Relaxed surfaces of DyPd5Ge (P4/mmm)

Miller indices refer to the conventional cell with roughly a = 4.1 Å, c = 7.2 Å. A slab's termination, or an adsorbate's site, needn't be the most stable one. Unless it was free, the lattice is the bulk crystal's, which may come from another functional.

A (112) slab (4 Dy, 4 Ge and 20 Pd atoms), relaxed in RPBE:
28
Lattice="5.8276 0 0 0 9.3195 0 0 0 22.5612" pbc="T T F"
Pd 1.481 3.106 7.713
Pd 4.347 3.106 7.713
Ge 0 1.001 7.904
Dy 0 5.683 7.859
Pd 2.914 5.686 7.912
Pd 1.453 8.258 8.103
Pd 4.375 8.258 8.103
Pd 1.465 1.267 9.961
Pd 4.363 1.267 9.961
Dy 2.914 3.845 10.135
Pd 0 3.85 10.093
Ge 2.914 8.513 10.138
Pd 1.439 6.423 10.331
Pd 4.389 6.423 10.331
Pd 1.475 8.781 12.23
Pd 4.353 8.781 12.23
Dy 0 2.04 12.426
Ge 0 6.691 12.424
Pd 2.914 2.035 12.468
Pd 1.449 4.618 12.6
Pd 4.378 4.618 12.6
Pd 1.461 6.946 14.458
Pd 4.367 6.946 14.458
Pd 0 0.199 14.65
Dy 2.914 0.202 14.702
Ge 2.914 4.884 14.657
Pd 1.433 2.779 14.848
Pd 4.394 2.779 14.848

A (112) slab with H added as an adsorbate (4 Dy, 4 Ge, 1 H and 20 Pd atoms), relaxed in RPBE with the first 14 atoms held:
29
Lattice="5.8276 0 0 0 9.3195 0 0 0 22.5612" pbc="T T F"
Pd 1.481 3.106 6.463
Pd 4.347 3.106 6.463
Dy 0 5.683 6.609
Ge 0 1.001 6.654
Pd 2.914 5.686 6.662
Pd 1.453 8.258 6.853
Pd 4.375 8.258 6.853
Pd 1.465 1.267 8.711
Pd 4.363 1.267 8.711
Pd 0 3.85 8.843
Dy 2.914 3.845 8.885
Ge 2.914 8.513 8.888
Pd 1.439 6.423 9.081
Pd 4.389 6.423 9.081
Pd 1.471 8.781 10.985
Pd 4.357 8.781 10.985
Dy 0.001 2.038 11.187
Pd 2.915 2.034 11.21
Ge 0 6.681 11.166
Pd 1.452 4.613 11.351
Pd 4.378 4.612 11.351
Pd 1.459 6.956 13.194
Pd 4.371 6.955 13.193
Dy 2.915 0.2 13.443
Ge 2.915 4.891 13.401
Pd 0.001 0.226 13.472
Pd 1.441 2.786 13.634
Pd 4.389 2.786 13.635
H 0.001 1.829 14.37

A (112) slab with CO added as an adsorbate (1 C, 4 Dy, 4 Ge, 1 O and 20 Pd atoms), relaxed in RPBE with the first 14 atoms held:
30
Lattice="5.8276 0 0 0 9.3195 0 0 0 22.5612" pbc="T T F"
Pd 1.481 3.106 6.463
Pd 4.347 3.106 6.463
Dy 0 5.683 6.609
Ge 0 1.001 6.654
Pd 2.914 5.686 6.662
Pd 1.453 8.258 6.853
Pd 4.375 8.258 6.853
Pd 1.465 1.267 8.711
Pd 4.363 1.267 8.711
Pd 0 3.85 8.843
Dy 2.914 3.845 8.885
Ge 2.914 8.513 8.888
Pd 1.439 6.423 9.081
Pd 4.389 6.423 9.081
Pd 1.466 8.79 10.997
Pd 4.362 8.79 10.997
Dy 0 2.045 11.149
Pd 2.914 2.022 11.227
Ge 0 6.67 11.156
Pd 1.454 4.604 11.376
Pd 4.373 4.604 11.376
Pd 1.454 6.968 13.196
Pd 4.374 6.968 13.196
Dy 2.914 0.144 13.432
Ge 2.914 4.913 13.435
Pd 0 0.263 13.502
Pd 1.427 2.764 13.641
Pd 4.4 2.764 13.641
C 0 1.878 14.919
O 0 1.822 16.109
